Relaxed structures from a DFT study of WCl6 adsorbed on hydroxylated monoclinic ZrO2(-111), with 4.5 bridging OH per nm²

They can include metastable forms and reference structures, such as a clean host or a free molecule. Learned potentials proposed many of the starting structures, and made any amorphous part.

A slab (Cl6H12O78WZr36), relaxed in r2SCAN+rVV10 with the first 45 atoms held:
133
Lattice="11.9703 0 0 -4.9808 11.1149 0 0 0 31" pbc="T T F"
H 0.136 2.003 5.001
H 6.455 5.707 5.001
H 0.808 9.414 5
H 7.439 2.711 5.131
H 1.79 6.416 5.131
H -3.862 10.115 5.135
O -0.314 2.757 5.399
O 6.005 6.461 5.4
O 0.357 10.167 5.4
O 7.946 3.331 5.665
O 2.297 7.037 5.664
O -3.355 10.739 5.665
O 10.665 0.424 6.316
O 5.014 4.129 6.315
O -0.636 7.834 6.316
O 4.149 0.677 6.63
O 8.146 0.699 6.563
Zr 9.684 2.355 6.648
O -1.501 4.382 6.631
O 2.496 4.404 6.561
Zr 4.033 6.059 6.648
O -3.155 8.109 6.562
O 4.819 8.087 6.63
Zr -1.617 9.764 6.647
Zr 3.741 2.632 7.046
Zr -1.91 6.337 7.046
Zr 4.411 10.042 7.046
Zr 6.226 0.108 7.101
Zr 0.575 3.813 7.1
Zr 6.894 7.518 7.101
O 1.75 2.014 7.175
O 8.07 5.719 7.178
O 2.42 9.424 7.178
Zr 0.501 0.4 7.405
Zr 6.821 4.106 7.405
Zr 1.17 7.811 7.405
O 5.89 2.14 7.743
O 0.24 5.845 7.743
O 6.559 9.55 7.743
O -0.659 2.231 8.026
O 5.661 5.936 8.027
O 0.011 9.641 8.027
O 8.57 3.07 8.241
O 2.919 6.775 8.241
O -2.731 10.48 8.24
O 3.797 3.057 8.97
O -1.858 6.721 8.997
O 4.47 10.393 8.988
O 6.675 0.17 9.296
O 1.024 3.919 9.316
O 7.371 7.598 9.338
O 0.923 7.737 9.531
O 0.241 0.315 9.551
O 6.569 4.025 9.555
Zr 5.542 2.027 9.825
Zr -0.093 5.769 9.861
Zr 6.241 9.429 9.853
O 4.235 0.467 9.976
O -1.402 4.181 10.036
O 4.93 7.865 10.024
Zr -0.297 2.357 10.173
Zr 6.072 6.035 10.209
Zr 0.374 9.746 10.162
Zr 8.619 3.553 10.266
Zr 2.981 7.262 10.258
Zr -2.689 10.982 10.252
O 9.74 1.705 10.406
O -1.577 9.167 10.411
Zr 8.419 0.134 10.549
O 4.117 5.435 10.461
Zr 2.755 3.893 10.559
Zr -2.857 7.556 10.629
O 1.747 1.925 10.872
O 8.172 5.559 10.92
O 2.435 9.265 10.908
O 7.274 1.942 11.058
O 1.671 5.728 11.126
O -3.996 9.403 11.139
O 4.432 2.806 11.398
O -1.011 6.732 11.436
O 5.211 10.295 11.445
O -0.266 2.84 12.237
O 6.21 6.598 12.191
O 0.464 10.274 12.189
O 2.649 0.022 12.372
O 8.982 3.503 12.364
O 3.396 7.395 12.42
O 8.094 0.062 12.646
O 2.442 3.837 12.714
O -3.185 7.439 12.759
O 6.525 3.881 12.863
Zr 1.536 1.818 13.008
Zr 7.944 5.377 13.086
Zr 2.183 9.209 13.055
Zr 7.653 2.064 13.219
O 0.236 0.222 13.257
Zr 4.598 3.281 13.301
Zr -3.56 9.551 13.309
Zr 2.405 5.834 13.4
Zr -1.051 7.158 13.417
O 0.998 7.45 13.405
Zr 5.234 10.716 13.382
O -1.504 9.062 13.643
O 4.337 5.242 13.704
O -1.9 5.339 13.71
O 5.796 1.548 13.817
Zr 5.136 7.356 13.765
Zr -0.702 11.029 13.77
Zr -1.444 3.331 13.877
O 6.497 8.975 13.856
O 9.636 1.492 14.067
O 3.314 1.807 14.099
O 3.996 9.243 14.082
O 0.45 2.656 14.623
O 8.288 3.641 14.7
O 6.834 6.291 14.708
O 1 10.006 14.703
O 3.446 6.903 15.033
O -2.621 10.591 15.005
O 1.164 5.38 15.234
H 1.943 0.193 15.495
H 0.912 9.415 15.47
H 0.727 2.736 15.555
H 6.783 5.864 15.566
H 3.022 7.564 15.601
H 8.254 3.679 15.66
Cl -1.111 7.102 16.093
Cl -1.342 4.125 16.474
W 0.805 5.555 16.961
Cl 1.48 7.92 17.135
Cl 1.291 3.241 17.477
Cl 2.969 5.546 17.804
Cl -0.294 5.819 18.969

A slab (Cl6H12O78WZr36), relaxed in r2SCAN+rVV10 with the first 45 atoms held:
133
Lattice="11.9703 0 0 -4.9808 11.1149 0 0 0 31" pbc="T T F"
H 0.136 2.003 5.001
H 6.455 5.707 5.001
H 0.808 9.414 5
H 7.439 2.711 5.131
H 1.79 6.416 5.131
H -3.862 10.115 5.135
O -0.314 2.757 5.399
O 6.005 6.461 5.4
O 0.357 10.167 5.4
O 7.946 3.331 5.665
O 2.297 7.037 5.664
O -3.355 10.739 5.665
O 10.665 0.424 6.316
O 5.014 4.129 6.315
O -0.636 7.834 6.316
O 4.149 0.677 6.63
O 8.146 0.699 6.563
Zr 9.684 2.355 6.648
O -1.501 4.382 6.631
O 2.496 4.404 6.561
Zr 4.033 6.059 6.648
O -3.155 8.109 6.562
O 4.819 8.087 6.63
Zr -1.617 9.764 6.647
Zr 3.741 2.632 7.046
Zr -1.91 6.337 7.046
Zr 4.411 10.042 7.046
Zr 6.226 0.108 7.101
Zr 0.575 3.813 7.1
Zr 6.894 7.518 7.101
O 1.75 2.014 7.175
O 8.07 5.719 7.178
O 2.42 9.424 7.178
Zr 0.501 0.4 7.405
Zr 6.821 4.106 7.405
Zr 1.17 7.811 7.405
O 5.89 2.14 7.743
O 0.24 5.845 7.743
O 6.559 9.55 7.743
O -0.659 2.231 8.026
O 5.661 5.936 8.027
O 0.011 9.641 8.027
O 8.57 3.07 8.241
O 2.919 6.775 8.241
O -2.731 10.48 8.24
O 3.797 3.013 8.99
O -1.852 6.718 8.987
O 4.468 10.425 8.986
O 6.684 0.199 9.319
O 1.037 3.9 9.319
O 7.354 7.605 9.316
O 0.242 0.316 9.545
O 6.561 4.02 9.546
O 0.91 7.724 9.546
Zr 5.559 2.034 9.848
Zr -0.087 5.735 9.844
Zr 6.23 9.441 9.844
O 4.245 0.464 10.013
O -1.403 4.169 10.008
O 4.915 7.874 10.008
Zr -0.282 2.341 10.17
Zr 6.036 6.045 10.17
Zr 0.385 9.752 10.171
Zr 8.621 3.558 10.26
Zr 2.968 7.263 10.261
Zr -2.682 10.967 10.263
O 9.744 1.726 10.421
O 4.092 5.432 10.42
O -1.559 9.136 10.421
Zr 8.424 0.16 10.581
Zr 2.778 3.862 10.591
Zr -2.876 7.57 10.581
O 1.776 1.875 10.887
O 8.098 5.58 10.882
O 2.444 9.288 10.88
O 7.305 1.997 11.113
O 1.654 5.698 11.113
O -4 9.405 11.105
O 4.539 2.882 11.447
O -1.112 6.585 11.438
O 5.204 10.287 11.439
O -0.227 2.839 12.198
O 6.099 6.547 12.195
O 0.438 10.243 12.2
O 9.003 3.662 12.392
O 3.349 7.372 12.392
O -2.304 11.068 12.399
O 8.1 0.051 12.685
O 2.444 3.751 12.697
O -3.204 7.463 12.684
Zr 1.526 1.777 13.024
Zr 7.849 5.487 13.018
Zr 2.197 9.192 13.021
O 0.256 0.182 13.23
O 6.591 3.882 13.239
O 0.94 7.583 13.239
Zr 7.766 2.087 13.319
Zr 2.116 5.79 13.324
Zr -3.547 9.495 13.32
Zr 4.6 3.26 13.396
Zr -1.048 6.975 13.375
Zr 5.262 10.677 13.377
O 5.845 1.476 13.829
O 9.826 1.521 13.819
Zr -1.343 3.553 13.785
O 4.191 5.229 13.778
Zr 4.969 7.253 13.783
O -1.468 8.928 13.813
Zr -0.679 10.944 13.799
O 0.194 5.2 13.871
O 6.503 8.907 13.863
O 3.322 1.756 14.117
O -2.321 5.48 14.11
O 3.99 9.178 14.12
O 1.062 9.94 14.747
O 0.392 2.559 14.765
O 6.715 6.269 14.76
O 8.659 3.197 15.017
O 3.002 6.844 15.028
O -2.718 10.539 15.025
H 0.906 3.175 15.297
H 7.223 6.884 15.3
H 1.565 10.525 15.327
H 1.791 0.167 15.42
H 8.215 3.959 15.407
H 2.551 7.595 15.428
Cl 5.479 3.565 16.346
Cl 7.536 1.024 16.779
Cl 4.368 0.589 16.992
W 5.863 2.004 18.01
Cl 7.399 3.44 18.908
Cl 4.166 2.924 19.236
Cl 6.218 0.502 19.7

A slab (Cl6H12O78WZr36), relaxed in r2SCAN+rVV10 with the first 45 atoms held:
133
Lattice="11.9703 0 0 -4.9808 11.1149 0 0 0 31" pbc="T T F"
H 0.136 2.003 5.001
H 6.455 5.707 5.001
H 0.808 9.414 5
H 7.439 2.711 5.131
H 1.79 6.416 5.131
H -3.862 10.115 5.135
O -0.314 2.757 5.399
O 6.005 6.461 5.4
O 0.357 10.167 5.4
O 7.946 3.331 5.665
O 2.297 7.037 5.664
O -3.355 10.739 5.665
O 10.665 0.424 6.316
O 5.014 4.129 6.315
O -0.636 7.834 6.316
O 4.149 0.677 6.63
O 8.146 0.699 6.563
Zr 9.684 2.355 6.648
O -1.501 4.382 6.631
O 2.496 4.404 6.561
Zr 4.033 6.059 6.648
O -3.155 8.109 6.562
O 4.819 8.087 6.63
Zr -1.617 9.764 6.647
Zr 3.741 2.632 7.046
Zr -1.91 6.337 7.046
Zr 4.411 10.042 7.046
Zr 6.226 0.108 7.101
Zr 0.575 3.813 7.1
Zr 6.894 7.518 7.101
O 1.75 2.014 7.175
O 8.07 5.719 7.178
O 2.42 9.424 7.178
Zr 0.501 0.4 7.405
Zr 6.821 4.106 7.405
Zr 1.17 7.811 7.405
O 5.89 2.14 7.743
O 0.24 5.845 7.743
O 6.559 9.55 7.743
O -0.659 2.231 8.026
O 5.661 5.936 8.027
O 0.011 9.641 8.027
O 8.57 3.07 8.241
O 2.919 6.775 8.241
O -2.731 10.48 8.24
O 3.79 3.014 8.983
O -1.851 6.711 8.991
O 4.472 10.425 8.981
O 6.671 0.196 9.304
O 1.03 3.9 9.328
O 7.356 7.605 9.319
O 0.238 0.314 9.533
O 6.556 4.019 9.547
O 0.916 7.721 9.546
Zr 5.537 2.033 9.85
Zr -0.084 5.745 9.857
Zr 6.23 9.446 9.855
O 4.245 0.44 10.026
O 4.921 7.883 10.03
O -1.391 4.176 10.058
Zr 0.402 9.738 10.146
Zr -0.299 2.342 10.162
Zr 6.056 6.038 10.193
Zr 8.606 3.584 10.259
Zr 2.981 7.257 10.258
Zr -2.675 10.937 10.257
O 9.734 1.754 10.402
O 4.095 5.42 10.416
O -1.551 9.137 10.436
Zr 8.431 0.17 10.554
Zr 2.784 3.861 10.593
Zr -2.886 7.556 10.591
O 2.472 9.297 10.848
O 1.747 1.85 10.859
O 8.119 5.582 10.898
O 7.303 1.989 11.075
O 1.657 5.693 11.134
O -3.992 9.418 11.105
O 4.441 2.783 11.438
O -1.091 6.636 11.446
O 5.245 10.407 11.427
O 6.112 6.535 12.175
O 0.498 10.203 12.189
O -0.256 2.713 12.29
O 8.994 3.65 12.392
O 3.325 7.406 12.373
O -2.324 11.096 12.502
O 8.117 0.08 12.658
O 2.44 3.701 12.713
O -3.203 7.467 12.682
Zr 1.491 1.739 12.947
O 6.468 3.889 12.882
Zr 2.246 9.171 13.008
Zr 7.784 5.451 13.119
Zr 7.694 2.092 13.243
O 0.933 7.582 13.292
Zr 4.596 3.353 13.382
Zr 2.08 5.787 13.353
Zr -1.073 7.032 13.386
Zr -3.62 9.409 13.371
Zr 5.239 10.731 13.389
O 0.294 0.161 13.512
O 6.366 8.888 13.508
O 4.164 5.284 13.628
O 5.787 1.502 13.727
Zr 4.967 7.304 13.745
Zr -1.442 3.631 13.792
O 0.133 5.161 13.76
Zr -0.542 10.919 13.758
O -1.493 9.05 13.864
O 9.746 1.592 13.981
O -2.311 5.544 14.066
O 3.987 9.252 14.138
O 3.207 1.705 14.31
O 8.213 3.568 14.728
O 6.633 6.308 14.729
O 1.163 9.96 14.703
O 1.034 2.54 14.906
O 3.062 6.901 14.97
H 7.162 6.911 15.295
H 2.63 7.603 15.467
H 1.551 10.341 15.494
H 8.084 3.663 15.674
Cl -3.71 8.7 15.796
W 2.389 2.178 16.051
Cl 4.638 3.315 16.055
O -1.191 3.529 16.053
H -1.034 2.613 16.336
H -0.368 3.997 16.307
Cl 3.75 0.061 16.354
Cl 1.81 4.473 16.544
Cl 0.694 0.77 16.883
Cl 2.863 2.272 18.362

A slab (Cl6H12O78WZr36), relaxed in r2SCAN+rVV10 with the first 45 atoms held:
133
Lattice="11.9703 0 0 -4.9808 11.1149 0 0 0 31" pbc="T T F"
H 0.136 2.003 5.001
H 6.455 5.707 5.001
H 0.808 9.414 5
H 7.439 2.711 5.131
H 1.79 6.416 5.131
H -3.862 10.115 5.135
O -0.314 2.757 5.399
O 6.005 6.461 5.4
O 0.357 10.167 5.4
O 7.946 3.331 5.665
O 2.297 7.037 5.664
O -3.355 10.739 5.665
O 10.665 0.424 6.316
O 5.014 4.129 6.315
O -0.636 7.834 6.316
O 4.149 0.677 6.63
O 8.146 0.699 6.563
Zr 9.684 2.355 6.648
O -1.501 4.382 6.631
O 2.496 4.404 6.561
Zr 4.033 6.059 6.648
O -3.155 8.109 6.562
O 4.819 8.087 6.63
Zr -1.617 9.764 6.647
Zr 3.741 2.632 7.046
Zr -1.91 6.337 7.046
Zr 4.411 10.042 7.046
Zr 6.226 0.108 7.101
Zr 0.575 3.813 7.1
Zr 6.894 7.518 7.101
O 1.75 2.014 7.175
O 8.07 5.719 7.178
O 2.42 9.424 7.178
Zr 0.501 0.4 7.405
Zr 6.821 4.106 7.405
Zr 1.17 7.811 7.405
O 5.89 2.14 7.743
O 0.24 5.845 7.743
O 6.559 9.55 7.743
O -0.659 2.231 8.026
O 5.661 5.936 8.027
O 0.011 9.641 8.027
O 8.57 3.07 8.241
O 2.919 6.775 8.241
O -2.731 10.48 8.24
O 3.803 3.033 8.991
O -1.862 6.707 8.986
O 4.469 10.421 8.989
O 6.685 0.184 9.323
O 1.038 3.906 9.327
O 7.351 7.603 9.307
O 6.561 4.018 9.54
O 0.919 7.721 9.548
O 0.249 0.322 9.553
Zr 6.232 9.442 9.843
Zr 5.551 2.034 9.868
Zr -0.102 5.739 9.853
O 4.244 0.466 10.004
O -1.404 4.172 10.043
O 4.911 7.878 10.014
Zr 6.054 6.032 10.125
Zr -0.273 2.352 10.186
Zr 0.388 9.743 10.164
Zr 8.621 3.547 10.263
Zr 2.975 7.259 10.271
Zr -2.68 10.973 10.253
O 9.742 1.719 10.414
O 4.106 5.441 10.444
O -1.57 9.149 10.388
Zr 8.423 0.153 10.581
Zr 2.816 3.851 10.609
Zr -2.865 7.571 10.589
O 1.795 1.905 10.894
O 8.095 5.571 10.881
O 2.455 9.267 10.902
O 7.308 1.99 11.099
O 1.643 5.683 11.119
O -4.002 9.396 11.104
O -1.106 6.661 11.433
O 4.541 2.867 11.467
O 5.207 10.284 11.453
O 6.107 6.58 12.136
O -0.235 2.768 12.213
O 0.452 10.22 12.176
O 8.972 3.645 12.409
O -2.337 11.073 12.371
O 3.293 7.329 12.452
O 8.09 0.044 12.691
O -3.246 7.439 12.698
O 2.587 3.818 12.778
Zr 1.502 1.769 13.023
Zr 7.834 5.462 13.031
Zr 2.166 9.198 13.05
O 6.524 3.892 13.197
O 0.262 0.171 13.278
Zr 7.746 2.08 13.309
Zr 1.927 5.766 13.284
Zr -3.525 9.505 13.3
Zr -1.142 6.959 13.424
O 0.928 7.569 13.421
Zr 5.243 10.706 13.386
Zr 4.618 3.147 13.513
O 0.014 5.132 13.496
Zr 5.116 7.407 13.642
O -1.485 8.954 13.647
O 5.785 1.453 13.685
O 9.818 1.524 13.792
Zr -1.384 3.543 13.846
O 6.5 8.935 13.8
Zr -0.704 10.927 13.766
O 3.292 1.691 14.116
O -2.398 5.454 14.125
O 3.977 9.157 14.12
O 3.88 5.739 14.316
O 0.43 2.573 14.692
O 6.618 6.274 14.699
O 1.013 10.007 14.742
O 8.545 3.098 15.01
O -2.617 10.484 15.021
H 4.032 5.301 15.181
H 6.312 5.566 15.292
H 0.816 9.314 15.389
H 1.941 0.104 15.479
H 0.838 2.903 15.497
H 8.067 3.744 15.542
O 1.54 5.482 15.524
Cl 5.067 3.713 16.028
Cl -0.608 7.428 16.18
Cl -0.96 4.306 16.735
W 0.895 5.754 17.126
Cl 2.448 7.404 17.503
Cl 2.038 4.063 18.099
Cl -0.111 6.324 19.158

A slab (H12O78Zr36), relaxed in r2SCAN+rVV10 with the first 45 atoms held:
126
Lattice="11.9703 0 0 -4.9808 11.1149 0 0 0 27" pbc="T T F"
H 0.136 2.003 5.001
H 6.455 5.707 5.001
H 0.808 9.414 5
H 7.439 2.711 5.131
H 1.79 6.416 5.131
H -3.862 10.115 5.135
O -0.314 2.757 5.399
O 6.005 6.461 5.4
O 0.357 10.167 5.4
O 7.946 3.331 5.665
O 2.297 7.037 5.664
O -3.355 10.739 5.665
O 10.665 0.424 6.316
O 5.014 4.129 6.315
O -0.636 7.834 6.316
O 4.149 0.677 6.63
O 8.146 0.699 6.563
Zr 9.684 2.355 6.648
O -1.501 4.382 6.631
O 2.496 4.404 6.561
Zr 4.033 6.059 6.648
O -3.155 8.109 6.562
O 4.819 8.087 6.63
Zr -1.617 9.764 6.647
Zr 3.741 2.632 7.046
Zr -1.91 6.337 7.046
Zr 4.411 10.042 7.046
Zr 6.226 0.108 7.101
Zr 0.575 3.813 7.1
Zr 6.894 7.518 7.101
O 1.75 2.014 7.175
O 8.07 5.719 7.178
O 2.42 9.424 7.178
Zr 0.501 0.4 7.405
Zr 6.821 4.106 7.405
Zr 1.17 7.811 7.405
O 5.89 2.14 7.743
O 0.24 5.845 7.743
O 6.559 9.55 7.743
O -0.659 2.231 8.026
O 5.661 5.936 8.027
O 0.011 9.641 8.027
O 8.57 3.07 8.241
O 2.919 6.775 8.241
O -2.731 10.48 8.24
O 3.803 3.046 8.967
O -1.855 6.725 8.997
O 4.475 10.427 8.992
O 6.683 0.189 9.305
O 1.031 3.908 9.304
O 7.357 7.605 9.334
O 0.237 0.304 9.541
O 6.564 4.027 9.546
O 0.919 7.737 9.545
Zr 5.557 2.03 9.832
Zr -0.093 5.746 9.842
Zr 6.229 9.437 9.863
O 4.238 0.454 9.975
O -1.403 4.177 10.001
O 4.916 7.877 10.014
Zr -0.279 2.331 10.123
Zr 6.054 6.038 10.212
Zr 0.382 9.755 10.164
Zr 8.613 3.584 10.273
Zr 2.975 7.275 10.261
Zr -2.679 10.953 10.253
O 9.759 1.738 10.441
O -1.559 9.131 10.438
O 4.101 5.437 10.461
Zr 8.433 0.17 10.572
Zr 2.765 3.874 10.558
Zr -2.89 7.548 10.623
O 1.773 1.869 10.854
O 8.115 5.587 10.918
O 2.447 9.309 10.897
O 7.311 1.982 11.063
O 1.655 5.725 11.109
O -4.001 9.396 11.137
O 4.437 2.798 11.386
O -1.087 6.599 11.458
O 5.215 10.321 11.472
O -0.173 2.879 12.141
O 6.136 6.64 12.207
O 0.462 10.296 12.188
O 9.031 3.655 12.399
O 3.345 7.415 12.401
O -2.317 11.071 12.392
O 8.135 0.126 12.696
O 2.455 3.776 12.67
O -3.196 7.438 12.745
O 6.491 3.917 12.768
Zr 1.571 1.78 12.997
Zr 2.197 9.247 13.033
Zr 7.833 5.427 13.145
O 0.241 0.239 13.256
Zr 7.692 2.151 13.265
Zr 4.586 3.301 13.293
Zr 2.17 5.83 13.318
Zr -3.553 9.496 13.343
Zr -1.039 6.978 13.392
O 0.966 7.63 13.353
Zr 5.242 10.774 13.411
Zr -1.222 3.578 13.662
O 5.803 1.549 13.766
O 0.26 5.216 13.843
O 4.205 5.244 13.775
Zr 5.005 7.326 13.767
O -1.457 8.941 13.818
Zr -0.687 10.995 13.766
O 6.483 8.979 13.851
O 9.733 1.694 14.03
O 3.321 1.79 14.101
O -2.234 5.418 14.118
O 3.993 9.249 14.109
O 0.443 2.59 14.729
O 7.765 3.655 14.828
O 6.663 6.299 14.768
O 1.018 10.045 14.769
O 3.101 6.882 15.044
O -2.667 10.585 15.017
H 0.969 3.232 15.216
H 0.711 9.287 15.277
H 1.856 0.218 15.415
H 6.507 5.591 15.403
H 2.697 7.653 15.456
H 8.374 3.626 15.572

A slab (H12O78Zr36), relaxed in r2SCAN+rVV10 with the first 45 atoms held:
126
Lattice="11.9703 0 0 -4.9808 11.1149 0 0 0 27" pbc="T T F"
H 0.136 2.003 5.001
H 6.455 5.707 5.001
H 0.808 9.414 5
H 7.439 2.711 5.131
H 1.79 6.416 5.131
H -3.862 10.115 5.135
O -0.314 2.757 5.399
O 6.005 6.461 5.4
O 0.357 10.167 5.4
O 7.946 3.331 5.665
O 2.297 7.037 5.664
O -3.355 10.739 5.665
O 10.665 0.424 6.316
O 5.014 4.129 6.315
O -0.636 7.834 6.316
O 4.149 0.677 6.63
O 8.146 0.699 6.563
Zr 9.684 2.355 6.648
O -1.501 4.382 6.631
O 2.496 4.404 6.561
Zr 4.033 6.059 6.648
O -3.155 8.109 6.562
O 4.819 8.087 6.63
Zr -1.617 9.764 6.647
Zr 3.741 2.632 7.046
Zr -1.91 6.337 7.046
Zr 4.411 10.042 7.046
Zr 6.226 0.108 7.101
Zr 0.575 3.813 7.1
Zr 6.894 7.518 7.101
O 1.75 2.014 7.175
O 8.07 5.719 7.178
O 2.42 9.424 7.178
Zr 0.501 0.4 7.405
Zr 6.821 4.106 7.405
Zr 1.17 7.811 7.405
O 5.89 2.14 7.743
O 0.24 5.845 7.743
O 6.559 9.55 7.743
O -0.659 2.231 8.026
O 5.661 5.936 8.027
O 0.011 9.641 8.027
O 8.57 3.07 8.241
O 2.919 6.775 8.241
O -2.731 10.48 8.24
O 3.805 3.013 8.989
O -1.865 6.714 8.981
O 4.457 10.403 9.001
O 6.69 0.185 9.336
O 1.026 3.883 9.302
O 7.347 7.609 9.308
O 0.242 0.312 9.547
O 6.566 4.012 9.541
O 0.917 7.734 9.539
Zr -0.093 5.734 9.842
Zr 6.223 9.438 9.85
Zr 5.562 2.029 9.858
O 4.252 0.474 10.036
O -1.4 4.169 10.057
Zr 6.053 6.031 10.123
O 4.913 7.871 10.053
Zr -0.278 2.329 10.168
Zr 0.39 9.744 10.177
Zr 8.624 3.541 10.261
Zr 2.958 7.241 10.284
Zr -2.684 10.976 10.262
O 9.727 1.712 10.398
O 4.108 5.435 10.433
O -1.569 9.159 10.395
Zr 8.422 0.143 10.616
Zr 2.773 3.871 10.571
Zr -2.872 7.587 10.578
O 1.79 1.885 10.889
O 8.113 5.572 10.87
O 2.447 9.249 10.935
O 7.3 1.986 11.138
O 1.643 5.689 11.055
O -4 9.411 11.116
O -1.081 6.697 11.405
O 4.574 2.931 11.454
O 5.217 10.302 11.464
O 6.141 6.544 12.135
O -0.255 2.71 12.186
O 0.436 10.195 12.205
O 8.957 3.653 12.405
O -2.328 11.078 12.403
O 3.256 7.294 12.494
O 8.074 0.011 12.727
O 2.491 3.772 12.668
O -3.207 7.444 12.679
Zr 1.492 1.786 13.047
Zr 7.883 5.478 13.023
Zr 2.165 9.161 13.084
Zr -3.505 9.502 13.343
O 0.273 0.169 13.384
Zr 7.749 2.071 13.35
Zr 4.575 3.306 13.399
O 6.575 3.909 13.372
O 0.021 5.116 13.444
Zr 2.017 5.689 13.427
Zr -1.082 6.944 13.365
Zr 5.254 10.646 13.41
Zr 5.088 7.269 13.643
O 0.951 7.54 13.595
O 5.794 1.511 13.779
O 9.821 1.486 13.775
Zr -1.355 3.527 13.777
O -1.471 8.929 13.774
O 6.516 8.876 13.766
Zr -0.685 10.989 13.783
O 4.162 5.357 14.036
O 3.317 1.807 14.113
O 3.99 9.084 14.141
O -2.35 5.473 14.152
O 0.429 2.713 14.735
O 6.702 6.298 14.737
O 1.016 10.04 14.78
O 8.693 3.115 15.041
O -2.572 10.57 15.044
H 0.948 3.452 15.132
H 6.33 5.527 15.179
H 0.771 9.3 15.347
O 1.809 5.084 15.372
H 1.969 0.207 15.458
H 8.3 3.884 15.465
H 2.631 5.034 15.866
